Relaxed structures from a DFT study of an adlayer of SiCl on Co/Si-terminated CoSi2(110)

They can include metastable forms and reference structures, such as a clean host or a free molecule. Learned potentials proposed many of the starting structures, and made any amorphous part.

A slab (ClCo30Si61), relaxed in rev-vdW-DF2 with the first 54 atoms held:
92
Lattice="11.3475 0 0 -3.7825 10.6985 0 0 0 25" pbc="T T F"
Co 0 0 6
Si 6.935 0.446 6
Si 9.456 1.337 6
Co 5.043 1.783 6
Si 0.63 2.229 6
Si 3.152 3.12 6
Co -1.261 3.566 6
Si 5.674 4.012 6
Si 8.195 4.904 6
Co 3.783 5.349 6
Si -0.63 5.795 6
Si 1.891 6.687 6
Co -2.522 7.132 6
Si 4.413 7.578 6
Si 6.935 8.47 6
Co 2.522 8.915 6
Si -1.891 9.361 6
Si 0.63 10.253 6
Si 1.261 0.446 7.891
Co 8.195 0.892 7.891
Si 3.783 1.337 7.891
Si 6.304 2.229 7.891
Co 1.891 2.675 7.891
Si 8.826 3.12 7.891
Si 0 4.012 7.891
Co 6.935 4.458 7.891
Si 2.522 4.904 7.891
Si 5.043 5.795 7.891
Co 0.63 6.241 7.891
Si 7.565 6.687 7.891
Si -1.261 7.578 7.891
Co 5.674 8.024 7.891
Si 1.261 8.47 7.891
Si 3.782 9.361 7.891
Co -0.63 9.807 7.891
Si 6.304 10.253 7.891
Co 0 0 9.783
Si 6.935 0.446 9.783
Si 9.456 1.337 9.783
Co 5.043 1.783 9.783
Si 0.63 2.229 9.783
Si 3.152 3.12 9.783
Co -1.261 3.566 9.783
Si 5.674 4.012 9.783
Si 8.195 4.904 9.783
Co 3.783 5.349 9.783
Si -0.63 5.795 9.783
Si 1.891 6.687 9.783
Co -2.522 7.132 9.783
Si 4.413 7.578 9.783
Si 6.935 8.47 9.783
Co 2.522 8.915 9.783
Si -1.891 9.361 9.783
Si 0.63 10.253 9.783
Co 8.206 0.858 11.612
Si 6.349 2.247 11.616
Si 8.781 3.102 11.616
Co 6.924 4.492 11.611
Co 5.674 8.024 11.638
Si 1.251 0.439 11.692
Si 3.856 1.379 11.736
Si -0.073 3.97 11.736
Si 2.532 4.91 11.692
Si 5.019 5.817 11.664
Co 0.584 6.193 11.71
Si 7.574 6.716 11.666
Si -1.267 7.601 11.691
Si 1.266 8.447 11.691
Si 3.773 9.331 11.666
Co -0.584 9.855 11.71
Si 6.329 10.23 11.664
Co 1.891 2.675 11.797
Si 0.409 2.198 13.483
Si 3.374 3.151 13.484
Si -0.785 5.68 13.501
Si 1.932 6.688 13.492
Si -1.932 9.36 13.492
Si 0.785 10.367 13.501
Si 7.08 0.348 13.591
Si 9.384 1.156 13.599
Co 5.38 1.911 13.627
Co 9.75 3.439 13.627
Si 5.746 4.192 13.6
Si 8.049 5.001 13.591
Co 3.803 5.386 13.568
Co 8.808 7.155 13.559
Si 4.463 7.603 13.557
Si 6.884 8.445 13.557
Co 2.539 8.892 13.559
Co 7.545 10.661 13.568
Si 7.565 2.675 14.667
Cl 7.567 2.673 16.749

A slab (Cl4Co30Si64), relaxed in rev-vdW-DF2 with the first 54 atoms held:
98
Lattice="11.3475 0 0 -3.7825 10.6985 0 0 0 25" pbc="T T F"
Co 0 0 6
Si 6.935 0.446 6
Si 9.456 1.337 6
Co 5.043 1.783 6
Si 0.63 2.229 6
Si 3.152 3.12 6
Co -1.261 3.566 6
Si 5.674 4.012 6
Si 8.195 4.904 6
Co 3.783 5.349 6
Si -0.63 5.795 6
Si 1.891 6.687 6
Co -2.522 7.132 6
Si 4.413 7.578 6
Si 6.935 8.47 6
Co 2.522 8.915 6
Si -1.891 9.361 6
Si 0.63 10.253 6
Si 1.261 0.446 7.891
Co 8.195 0.892 7.891
Si 3.783 1.337 7.891
Si 6.304 2.229 7.891
Co 1.891 2.675 7.891
Si 8.826 3.12 7.891
Si 0 4.012 7.891
Co 6.935 4.458 7.891
Si 2.522 4.904 7.891
Si 5.043 5.795 7.891
Co 0.63 6.241 7.891
Si 7.565 6.687 7.891
Si -1.261 7.578 7.891
Co 5.674 8.024 7.891
Si 1.261 8.47 7.891
Si 3.782 9.361 7.891
Co -0.63 9.807 7.891
Si 6.304 10.253 7.891
Co 0 0 9.783
Si 6.935 0.446 9.783
Si 9.456 1.337 9.783
Co 5.043 1.783 9.783
Si 0.63 2.229 9.783
Si 3.152 3.12 9.783
Co -1.261 3.566 9.783
Si 5.674 4.012 9.783
Si 8.195 4.904 9.783
Co 3.783 5.349 9.783
Si -0.63 5.795 9.783
Si 1.891 6.687 9.783
Co -2.522 7.132 9.783
Si 4.413 7.578 9.783
Si 6.935 8.47 9.783
Co 2.522 8.915 9.783
Si -1.891 9.361 9.783
Si 0.63 10.253 9.783
Si 1.286 0.491 11.609
Si 3.732 1.355 11.604
Co 1.869 2.733 11.604
Si -0.044 4.001 11.635
Si 2.566 4.914 11.635
Co 0.652 6.182 11.604
Si -1.21 7.56 11.604
Si 1.236 8.424 11.609
Co -0.63 9.807 11.615
Si 6.245 2.215 11.725
Si 8.82 3.096 11.674
Co 6.935 4.458 11.743
Si 5.049 5.82 11.674
Si 7.625 6.7 11.725
Co 8.149 0.851 11.822
Co 5.72 8.064 11.821
Si 3.699 9.319 11.763
Si 6.388 10.295 11.763
Si 5.531 3.9 13.483
Si 8.338 5.015 13.483
Si -1.795 9.413 13.548
Si 0.535 10.201 13.548
Si 6.698 0.448 13.624
Si 9.61 1.339 13.563
Co 4.702 1.707 13.62
Si 0.687 2.424 13.567
Si 3.012 3.223 13.553
Co 10.081 3.565 13.552
Co 3.788 5.35 13.552
Si -0.49 5.692 13.553
Si 1.835 6.491 13.567
Co -2.181 7.208 13.62
Si 4.26 7.576 13.563
Si 7.171 8.467 13.624
Co 0.316 0.204 13.657
Co 2.206 8.712 13.657
Si 2.494 0.97 14.708
Si 0.028 7.945 14.708
Si 3.853 9.578 15.145
Si 6.234 10.036 15.145
Cl 2.614 1.004 16.774
Cl -0.091 7.911 16.774
Cl 3.277 9.456 17.13
Cl 6.808 10.158 17.13

A slab (Cl4Co30Si64), relaxed in rev-vdW-DF2 with the first 54 atoms held:
98
Lattice="11.3475 0 0 -3.7825 10.6985 0 0 0 25" pbc="T T F"
Co 0 0 6
Si 6.935 0.446 6
Si 9.456 1.337 6
Co 5.043 1.783 6
Si 0.63 2.229 6
Si 3.152 3.12 6
Co -1.261 3.566 6
Si 5.674 4.012 6
Si 8.195 4.904 6
Co 3.783 5.349 6
Si -0.63 5.795 6
Si 1.891 6.687 6
Co -2.522 7.132 6
Si 4.413 7.578 6
Si 6.935 8.47 6
Co 2.522 8.915 6
Si -1.891 9.361 6
Si 0.63 10.253 6
Si 1.261 0.446 7.891
Co 8.195 0.892 7.891
Si 3.783 1.337 7.891
Si 6.304 2.229 7.891
Co 1.891 2.675 7.891
Si 8.826 3.12 7.891
Si 0 4.012 7.891
Co 6.935 4.458 7.891
Si 2.522 4.904 7.891
Si 5.043 5.795 7.891
Co 0.63 6.241 7.891
Si 7.565 6.687 7.891
Si -1.261 7.578 7.891
Co 5.674 8.024 7.891
Si 1.261 8.47 7.891
Si 3.782 9.361 7.891
Co -0.63 9.807 7.891
Si 6.304 10.253 7.891
Co 0 0 9.783
Si 6.935 0.446 9.783
Si 9.456 1.337 9.783
Co 5.043 1.783 9.783
Si 0.63 2.229 9.783
Si 3.152 3.12 9.783
Co -1.261 3.566 9.783
Si 5.674 4.012 9.783
Si 8.195 4.904 9.783
Co 3.783 5.349 9.783
Si -0.63 5.795 9.783
Si 1.891 6.687 9.783
Co -2.522 7.132 9.783
Si 4.413 7.578 9.783
Si 6.935 8.47 9.783
Co 2.522 8.915 9.783
Si -1.891 9.361 9.783
Si 0.63 10.253 9.783
Co 8.192 0.845 11.628
Si 6.347 2.232 11.6
Si 8.798 3.075 11.605
Co 6.951 4.479 11.608
Si 5.067 5.845 11.606
Si 7.532 6.721 11.632
Co 5.652 8.079 11.613
Si 3.736 9.353 11.64
Si 6.335 10.271 11.631
Si 1.261 0.464 11.676
Si 3.845 1.363 11.725
Si -0.06 3.953 11.716
Si 2.593 4.932 11.718
Si 1.242 8.43 11.682
Co -0.622 9.809 11.746
Co 1.933 2.708 11.815
Co 0.58 6.171 11.818
Si -1.328 7.547 11.773
Si 0.429 2.224 13.487
Si 3.417 3.226 13.495
Si 5.815 4.07 13.529
Si 8.105 4.921 13.549
Si 2.051 6.651 13.521
Si 7.053 0.294 13.607
Si 9.387 1.141 13.581
Co 5.372 1.873 13.612
Co 9.748 3.393 13.635
Co 4.078 5.489 13.626
Si 4.451 7.744 13.563
Si 6.759 8.586 13.568
Co 2.49 8.858 13.56
Si -1.963 9.315 13.562
Si 0.666 10.411 13.608
Co 7.564 10.695 13.561
Si -0.75 5.593 13.654
Co 8.495 7.141 13.701
Si 7.595 2.578 14.694
Si 6.279 6.347 14.732
Si -1.094 7.346 15.208
Si 0.918 8.62 15.185
Cl 7.563 2.636 16.767
Cl 6.16 6.276 16.795
Cl 1.469 9.06 17.133
Cl -1.563 6.97 17.19

A slab (Cl4Co30Si64), relaxed in rev-vdW-DF2 with the first 54 atoms held:
98
Lattice="11.3475 0 0 -3.7825 10.6985 0 0 0 25" pbc="T T F"
Co 0 0 6
Si 6.935 0.446 6
Si 9.456 1.337 6
Co 5.043 1.783 6
Si 0.63 2.229 6
Si 3.152 3.12 6
Co -1.261 3.566 6
Si 5.674 4.012 6
Si 8.195 4.904 6
Co 3.783 5.349 6
Si -0.63 5.795 6
Si 1.891 6.687 6
Co -2.522 7.132 6
Si 4.413 7.578 6
Si 6.935 8.47 6
Co 2.522 8.915 6
Si -1.891 9.361 6
Si 0.63 10.253 6
Si 1.261 0.446 7.891
Co 8.195 0.892 7.891
Si 3.783 1.337 7.891
Si 6.304 2.229 7.891
Co 1.891 2.675 7.891
Si 8.826 3.12 7.891
Si 0 4.012 7.891
Co 6.935 4.458 7.891
Si 2.522 4.904 7.891
Si 5.043 5.795 7.891
Co 0.63 6.241 7.891
Si 7.565 6.687 7.891
Si -1.261 7.578 7.891
Co 5.674 8.024 7.891
Si 1.261 8.47 7.891
Si 3.782 9.361 7.891
Co -0.63 9.807 7.891
Si 6.304 10.253 7.891
Co 0 0 9.783
Si 6.935 0.446 9.783
Si 9.456 1.337 9.783
Co 5.043 1.783 9.783
Si 0.63 2.229 9.783
Si 3.152 3.12 9.783
Co -1.261 3.566 9.783
Si 5.674 4.012 9.783
Si 8.195 4.904 9.783
Co 3.783 5.349 9.783
Si -0.63 5.795 9.783
Si 1.891 6.687 9.783
Co -2.522 7.132 9.783
Si 4.413 7.578 9.783
Si 6.935 8.47 9.783
Co 2.522 8.915 9.783
Si -1.891 9.361 9.783
Si 0.63 10.253 9.783
Co 8.195 0.892 11.595
Si 6.314 2.248 11.601
Si 8.812 3.128 11.605
Co 6.925 4.488 11.649
Si 5.021 5.789 11.635
Si 7.588 6.692 11.635
Co 5.684 7.994 11.649
Si 3.797 9.354 11.605
Si 6.294 10.234 11.601
Si 1.203 0.422 11.737
Si 3.84 1.361 11.737
Si -0.049 3.993 11.742
Si 2.538 4.901 11.716
Co 0.63 6.241 11.724
Si -1.277 7.581 11.716
Si 1.31 8.489 11.742
Co 1.878 2.652 11.77
Co -0.617 9.829 11.77
Si 7.043 0.477 13.5
Si 9.348 1.306 13.5
Si 0.459 2.153 13.526
Si 3.275 3.139 13.538
Si 5.732 4.079 13.542
Si 8.125 4.915 13.539
Si 4.484 7.567 13.539
Si 6.877 8.403 13.542
Si -2.014 9.342 13.537
Si 0.802 10.328 13.526
Co 5.303 1.882 13.631
Co 9.854 3.488 13.623
Co 3.866 5.383 13.642
Si -0.706 5.753 13.553
Si 1.967 6.729 13.552
Co 8.743 7.098 13.642
Co 2.755 8.993 13.623
Co 7.306 10.6 13.632
Si 7.539 2.712 14.712
Si 5.069 9.77 14.712
Si 5.215 5.838 15.353
Si 7.393 6.644 15.353
Cl 7.555 2.713 16.786
Cl 5.054 9.767 16.786
Cl 4.524 5.525 17.278
Cl 8.085 6.956 17.278

A slab (Cl6Co30Si66), relaxed in rev-vdW-DF2 with the first 54 atoms held:
102
Lattice="11.3475 0 0 -3.7825 10.6985 0 0 0 25" pbc="T T F"
Co 0 0 6
Si 6.935 0.446 6
Si 9.456 1.337 6
Co 5.043 1.783 6
Si 0.63 2.229 6
Si 3.152 3.12 6
Co -1.261 3.566 6
Si 5.674 4.012 6
Si 8.195 4.904 6
Co 3.783 5.349 6
Si -0.63 5.795 6
Si 1.891 6.687 6
Co -2.522 7.132 6
Si 4.413 7.578 6
Si 6.935 8.47 6
Co 2.522 8.915 6
Si -1.891 9.361 6
Si 0.63 10.253 6
Si 1.261 0.446 7.891
Co 8.195 0.892 7.891
Si 3.783 1.337 7.891
Si 6.304 2.229 7.891
Co 1.891 2.675 7.891
Si 8.826 3.12 7.891
Si 0 4.012 7.891
Co 6.935 4.458 7.891
Si 2.522 4.904 7.891
Si 5.043 5.795 7.891
Co 0.63 6.241 7.891
Si 7.565 6.687 7.891
Si -1.261 7.578 7.891
Co 5.674 8.024 7.891
Si 1.261 8.47 7.891
Si 3.782 9.361 7.891
Co -0.63 9.807 7.891
Si 6.304 10.253 7.891
Co 0 0 9.783
Si 6.935 0.446 9.783
Si 9.456 1.337 9.783
Co 5.043 1.783 9.783
Si 0.63 2.229 9.783
Si 3.152 3.12 9.783
Co -1.261 3.566 9.783
Si 5.674 4.012 9.783
Si 8.195 4.904 9.783
Co 3.783 5.349 9.783
Si -0.63 5.795 9.783
Si 1.891 6.687 9.783
Co -2.522 7.132 9.783
Si 4.413 7.578 9.783
Si 6.935 8.47 9.783
Co 2.522 8.915 9.783
Si -1.891 9.361 9.783
Si 0.63 10.253 9.783
Si 1.318 0.469 11.6
Si 3.736 1.324 11.613
Co 1.887 2.725 11.623
Si 8.805 3.099 11.632
Si 3.788 9.348 11.62
Co -0.607 9.774 11.613
Si 6.208 2.201 11.71
Si -0.038 4.002 11.669
Si 2.541 4.948 11.672
Si 5.037 5.842 11.666
Co 0.62 6.227 11.696
Si 7.568 6.665 11.662
Si -1.263 7.557 11.654
Co 5.726 8.072 11.686
Si 1.297 8.451 11.67
Si 6.39 10.312 11.714
Co 8.168 0.886 11.828
Co 6.873 4.41 11.799
Si -0.671 5.678 13.521
Si 1.916 6.762 13.508
Co 8.832 7.064 13.549
Si 7.069 8.58 13.52
Co 0.439 0.064 13.615
Si 6.633 0.536 13.579
Si 0.685 2.346 13.589
Si 2.958 3.325 13.637
Co 10.026 3.393 13.551
Si 5.488 3.927 13.611
Si 8.226 4.865 13.61
Co 3.798 5.488 13.6
Si 4.513 7.708 13.586
Co 2.606 8.976 13.563
Si -1.684 9.196 13.622
Si 0.59 10.102 13.597
Si 9.585 1.041 13.73
Co 4.601 1.722 13.673
Si 2.53 0.887 14.684
Si 4.457 9.917 14.856
Si 6.309 2.28 15.229
Si 8.57 3.032 15.219
Si 7.436 6.627 15.239
Si 5.225 5.848 15.267
Cl 2.342 0.825 16.752
Cl 4.478 9.745 16.922
Cl 5.759 2.023 17.2
Cl 9.202 3.32 17.167
Cl 4.56 5.713 17.217
Cl 8.074 6.988 17.169

A slab (Cl6Co30Si66), relaxed in rev-vdW-DF2 with the first 54 atoms held:
102
Lattice="11.3475 0 0 -3.7825 10.6985 0 0 0 25" pbc="T T F"
Co 0 0 6
Si 6.935 0.446 6
Si 9.456 1.337 6
Co 5.043 1.783 6
Si 0.63 2.229 6
Si 3.152 3.12 6
Co -1.261 3.566 6
Si 5.674 4.012 6
Si 8.195 4.904 6
Co 3.783 5.349 6
Si -0.63 5.795 6
Si 1.891 6.687 6
Co -2.522 7.132 6
Si 4.413 7.578 6
Si 6.935 8.47 6
Co 2.522 8.915 6
Si -1.891 9.361 6
Si 0.63 10.253 6
Si 1.261 0.446 7.891
Co 8.195 0.892 7.891
Si 3.783 1.337 7.891
Si 6.304 2.229 7.891
Co 1.891 2.675 7.891
Si 8.826 3.12 7.891
Si 0 4.012 7.891
Co 6.935 4.458 7.891
Si 2.522 4.904 7.891
Si 5.043 5.795 7.891
Co 0.63 6.241 7.891
Si 7.565 6.687 7.891
Si -1.261 7.578 7.891
Co 5.674 8.024 7.891
Si 1.261 8.47 7.891
Si 3.782 9.361 7.891
Co -0.63 9.807 7.891
Si 6.304 10.253 7.891
Co 0 0 9.783
Si 6.935 0.446 9.783
Si 9.456 1.337 9.783
Co 5.043 1.783 9.783
Si 0.63 2.229 9.783
Si 3.152 3.12 9.783
Co -1.261 3.566 9.783
Si 5.674 4.012 9.783
Si 8.195 4.904 9.783
Co 3.783 5.349 9.783
Si -0.63 5.795 9.783
Si 1.891 6.687 9.783
Co -2.522 7.132 9.783
Si 4.413 7.578 9.783
Si 6.935 8.47 9.783
Co 2.522 8.915 9.783
Si -1.891 9.361 9.783
Si 0.63 10.253 9.783
Co 8.179 0.934 11.62
Si 6.279 2.222 11.634
Si 8.851 3.127 11.634
Co 6.951 4.415 11.62
Si 5.073 5.79 11.595
Si 7.551 6.665 11.604
Co 5.674 8.024 11.61
Si 3.796 9.383 11.604
Si 6.275 10.258 11.595
Si 1.208 0.431 11.724
Si 3.8 1.334 11.701
Si -0.018 4.015 11.701
Si 2.574 4.919 11.724
Co 1.891 2.675 11.75
Co 0.652 6.26 11.808
Si -1.329 7.552 11.761
Si 1.328 8.495 11.761
Co -0.653 9.788 11.808
Si 6.996 0.517 13.517
Si 9.366 1.346 13.511
Si 0.503 2.161 13.513
Si 3.28 3.189 13.513
Si 5.763 4.003 13.511
Si 8.134 4.832 13.517
Si 4.5 7.624 13.521
Si 6.848 8.424 13.521
Co 5.141 1.827 13.638
Co 9.989 3.523 13.638
Co 4.043 5.425 13.595
Si -0.735 5.745 13.602
Si 2.071 6.674 13.634
Co 8.58 6.995 13.637
Co 2.767 9.053 13.638
Si -2.071 9.374 13.634
Si 0.735 10.303 13.602
Co 7.305 10.623 13.595
Si 6.338 6.218 14.725
Si 5.009 9.829 14.725
Si -1.17 7.745 15.178
Si 1.17 8.302 15.178
Si 6.477 2.256 15.366
Si 8.653 3.093 15.365
Cl 6.242 6.128 16.792
Cl 5.105 9.919 16.792
Cl -1.754 7.635 17.161
Cl 1.753 8.412 17.161
Cl 5.805 1.922 17.291
Cl 9.326 3.425 17.291

A slab (Cl8Co30Si68), relaxed in rev-vdW-DF2 with the first 54 atoms held:
106
Lattice="11.3475 0 0 -3.7825 10.6985 0 0 0 25" pbc="T T F"
Co 0 0 6
Si 6.935 0.446 6
Si 9.456 1.337 6
Co 5.043 1.783 6
Si 0.63 2.229 6
Si 3.152 3.12 6
Co -1.261 3.566 6
Si 5.674 4.012 6
Si 8.195 4.904 6
Co 3.783 5.349 6
Si -0.63 5.795 6
Si 1.891 6.687 6
Co -2.522 7.132 6
Si 4.413 7.578 6
Si 6.935 8.47 6
Co 2.522 8.915 6
Si -1.891 9.361 6
Si 0.63 10.253 6
Si 1.261 0.446 7.891
Co 8.195 0.892 7.891
Si 3.783 1.337 7.891
Si 6.304 2.229 7.891
Co 1.891 2.675 7.891
Si 8.826 3.12 7.891
Si 0 4.012 7.891
Co 6.935 4.458 7.891
Si 2.522 4.904 7.891
Si 5.043 5.795 7.891
Co 0.63 6.241 7.891
Si 7.565 6.687 7.891
Si -1.261 7.578 7.891
Co 5.674 8.024 7.891
Si 1.261 8.47 7.891
Si 3.782 9.361 7.891
Co -0.63 9.807 7.891
Si 6.304 10.253 7.891
Co 0 0 9.783
Si 6.935 0.446 9.783
Si 9.456 1.337 9.783
Co 5.043 1.783 9.783
Si 0.63 2.229 9.783
Si 3.152 3.12 9.783
Co -1.261 3.566 9.783
Si 5.674 4.012 9.783
Si 8.195 4.904 9.783
Co 3.783 5.349 9.783
Si -0.63 5.795 9.783
Si 1.891 6.687 9.783
Co -2.522 7.132 9.783
Si 4.413 7.578 9.783
Si 6.935 8.47 9.783
Co 2.522 8.915 9.783
Si -1.891 9.361 9.783
Si 0.63 10.253 9.783
Si 1.284 0.485 11.615
Si 3.745 1.354 11.625
Co 1.877 2.714 11.616
Si -0.02 4.007 11.621
Si 2.542 4.908 11.621
Co 0.644 6.201 11.616
Si -1.224 7.561 11.625
Si 1.238 8.431 11.615
Co -0.63 9.807 11.595
Si 6.236 2.206 11.73
Si 8.822 3.091 11.65
Si 5.047 5.824 11.65
Si 7.633 6.709 11.73
Si 3.71 9.318 11.721
Si 6.377 10.296 11.721
Co 8.152 0.845 11.843
Co 6.934 4.458 11.81
Co 5.717 8.071 11.843
Co 10.079 3.573 13.529
Co 3.79 5.343 13.529
Si -1.775 9.401 13.523
Si 0.514 10.214 13.523
Si 6.729 0.359 13.627
Si 9.605 1.344 13.586
Si 0.661 2.388 13.556
Si 3.03 3.212 13.56
Si 5.57 3.919 13.609
Si 8.299 4.997 13.609
Si -0.508 5.704 13.56
Si 1.86 6.528 13.556
Si 4.264 7.572 13.586
Si 7.14 8.557 13.627
Co 0.291 0.13 13.653
Co 4.753 1.699 13.671
Co -2.231 7.217 13.671
Co 2.231 8.786 13.653
Si 2.484 0.993 14.75
Si 0.038 7.923 14.75
Si 6.418 2.248 15.215
Si 8.677 3.053 15.205
Si 5.192 5.863 15.205
Si 7.451 6.668 15.215
Si 3.91 9.384 15.188
Si 6.176 10.23 15.188
Cl 2.501 0.944 16.812
Cl 0.021 7.973 16.812
Cl 5.898 2.065 17.204
Cl 9.283 3.287 17.165
Cl 4.587 5.627 17.165
Cl 7.972 6.849 17.204
Cl 3.39 9.178 17.174
Cl 6.698 10.435 17.174

A slab (Cl8Co30Si68), relaxed in rev-vdW-DF2 with the first 54 atoms held:
106
Lattice="11.3475 0 0 -3.7825 10.6985 0 0 0 25" pbc="T T F"
Co 0 0 6
Si 6.935 0.446 6
Si 9.456 1.337 6
Co 5.043 1.783 6
Si 0.63 2.229 6
Si 3.152 3.12 6
Co -1.261 3.566 6
Si 5.674 4.012 6
Si 8.195 4.904 6
Co 3.783 5.349 6
Si -0.63 5.795 6
Si 1.891 6.687 6
Co -2.522 7.132 6
Si 4.413 7.578 6
Si 6.935 8.47 6
Co 2.522 8.915 6
Si -1.891 9.361 6
Si 0.63 10.253 6
Si 1.261 0.446 7.891
Co 8.195 0.892 7.891
Si 3.783 1.337 7.891
Si 6.304 2.229 7.891
Co 1.891 2.675 7.891
Si 8.826 3.12 7.891
Si 0 4.012 7.891
Co 6.935 4.458 7.891
Si 2.522 4.904 7.891
Si 5.043 5.795 7.891
Co 0.63 6.241 7.891
Si 7.565 6.687 7.891
Si -1.261 7.578 7.891
Co 5.674 8.024 7.891
Si 1.261 8.47 7.891
Si 3.782 9.361 7.891
Co -0.63 9.807 7.891
Si 6.304 10.253 7.891
Co 0 0 9.783
Si 6.935 0.446 9.783
Si 9.456 1.337 9.783
Co 5.043 1.783 9.783
Si 0.63 2.229 9.783
Si 3.152 3.12 9.783
Co -1.261 3.566 9.783
Si 5.674 4.012 9.783
Si 8.195 4.904 9.783
Co 3.783 5.349 9.783
Si -0.63 5.795 9.783
Si 1.891 6.687 9.783
Co -2.522 7.132 9.783
Si 4.413 7.578 9.783
Si 6.935 8.47 9.783
Co 2.522 8.915 9.783
Si -1.891 9.361 9.783
Si 0.63 10.253 9.783
Si 1.271 0.471 11.63
Si 3.773 1.333 11.645
Co 1.891 2.675 11.627
Si 0.009 4.016 11.645
Si 2.511 4.878 11.63
Si 5.046 5.797 11.637
Co 0.616 6.256 11.634
Co -0.616 9.792 11.634
Si 6.301 10.251 11.637
Si 6.288 2.237 11.653
Si 8.842 3.112 11.653
Si 7.605 6.707 11.709
Si -1.282 7.581 11.712
Si 1.282 8.467 11.712
Si 3.742 9.34 11.709
Co 8.169 0.879 11.752
Co 6.961 4.47 11.752
Co 5.674 8.024 11.77
Co 0.003 0.015 13.495
Co 5.015 1.746 13.53
Si 0.634 2.243 13.524
Si 3.149 3.106 13.524
Co -1.232 3.603 13.531
Co 3.779 5.335 13.495
Si 1.886 6.538 13.5
Si -1.886 9.51 13.5
Si 6.859 0.412 13.585
Si 9.52 1.383 13.554
Si 5.61 3.967 13.554
Si 8.271 4.937 13.585
Si -0.589 5.787 13.557
Si 4.351 7.555 13.598
Si 6.997 8.493 13.598
Si 0.589 10.261 13.556
Co -2.452 7.185 13.757
Co 2.452 8.863 13.757
Si 6.432 2.315 15.212
Si 8.698 3.035 15.212
Si 5.164 5.796 15.201
Si 6.183 10.252 15.201
Si 7.409 6.502 15.282
Si 1.141 7.876 15.304
Si -1.141 8.172 15.304
Si 3.938 9.546 15.282
Cl 4.547 5.512 17.146
Cl 6.8 10.536 17.146
Cl 5.753 2.177 17.156
Cl 9.375 3.175 17.157
Cl 1.543 7.038 17.152
Cl -1.543 9.011 17.152
Cl 7.865 6.345 17.296
Cl 3.482 9.703 17.295

A slab (Cl8Co30Si68), relaxed in rev-vdW-DF2 with the first 54 atoms held:
106
Lattice="11.3475 0 0 -3.7825 10.6985 0 0 0 25" pbc="T T F"
Co 0 0 6
Si 6.935 0.446 6
Si 9.456 1.337 6
Co 5.043 1.783 6
Si 0.63 2.229 6
Si 3.152 3.12 6
Co -1.261 3.566 6
Si 5.674 4.012 6
Si 8.195 4.904 6
Co 3.783 5.349 6
Si -0.63 5.795 6
Si 1.891 6.687 6
Co -2.522 7.132 6
Si 4.413 7.578 6
Si 6.935 8.47 6
Co 2.522 8.915 6
Si -1.891 9.361 6
Si 0.63 10.253 6
Si 1.261 0.446 7.891
Co 8.195 0.892 7.891
Si 3.783 1.337 7.891
Si 6.304 2.229 7.891
Co 1.891 2.675 7.891
Si 8.826 3.12 7.891
Si 0 4.012 7.891
Co 6.935 4.458 7.891
Si 2.522 4.904 7.891
Si 5.043 5.795 7.891
Co 0.63 6.241 7.891
Si 7.565 6.687 7.891
Si -1.261 7.578 7.891
Co 5.674 8.024 7.891
Si 1.261 8.47 7.891
Si 3.782 9.361 7.891
Co -0.63 9.807 7.891
Si 6.304 10.253 7.891
Co 0 0 9.783
Si 6.935 0.446 9.783
Si 9.456 1.337 9.783
Co 5.043 1.783 9.783
Si 0.63 2.229 9.783
Si 3.152 3.12 9.783
Co -1.261 3.566 9.783
Si 5.674 4.012 9.783
Si 8.195 4.904 9.783
Co 3.783 5.349 9.783
Si -0.63 5.795 9.783
Si 1.891 6.687 9.783
Co -2.522 7.132 9.783
Si 4.413 7.578 9.783
Si 6.935 8.47 9.783
Co 2.522 8.915 9.783
Si -1.891 9.361 9.783
Si 0.63 10.253 9.783
Si 1.235 0.449 11.638
Si 3.869 1.301 11.642
Si 6.344 2.272 11.58
Si 0.025 3.993 11.615
Si 2.496 4.899 11.562
Co 0.646 6.239 11.613
Si -1.232 7.578 11.592
Si 1.232 8.464 11.621
Co -0.662 9.827 11.606
Si 8.843 3.128 11.689
Si 7.633 6.716 11.693
Si 3.729 9.314 11.668
Si 6.315 10.23 11.658
Co 8.141 0.852 11.811
Co 2.003 2.663 11.808
Co 6.923 4.498 11.817
Si 4.945 5.746 11.752
Co 5.628 7.97 11.815
Co 5.434 1.432 13.485
Si 0.571 2.208 13.495
Si -0.51 5.764 13.517
Si -1.854 9.451 13.523
Si 0.505 10.204 13.494
Si 9.516 1.395 13.56
Co -1.159 3.614 13.644
Si 5.514 3.834 13.553
Co 3.338 4.628 13.643
Si 8.333 4.998 13.594
Si 1.909 6.446 13.558
Co -2.201 7.25 13.628
Si 7.096 8.435 13.562
Co 7.549 10.696 13.643
Co 2.113 8.668 13.731
Si 7.205 0.022 13.803
Si 3.293 2.371 13.842
Si 4.373 8.015 13.796
Si 1.238 4.247 14.748
Si -0.044 7.933 14.718
Si 5.67 10.013 14.902
Si 1.834 0.729 14.951
Si 4.758 5.944 14.951
Si 7.208 6.498 15.066
Si 6.519 2.383 15.196
Si 8.741 3.105 15.288
Cl 1.115 4.364 16.804
Cl 0.01 8.012 16.785
Cl 1.92 0.609 17
Cl 4.275 5.97 16.972
Cl 7.772 6.707 17.045
Cl 5.58 9.989 16.966
Cl 5.665 2.279 17.078
Cl 9.264 3.181 17.28
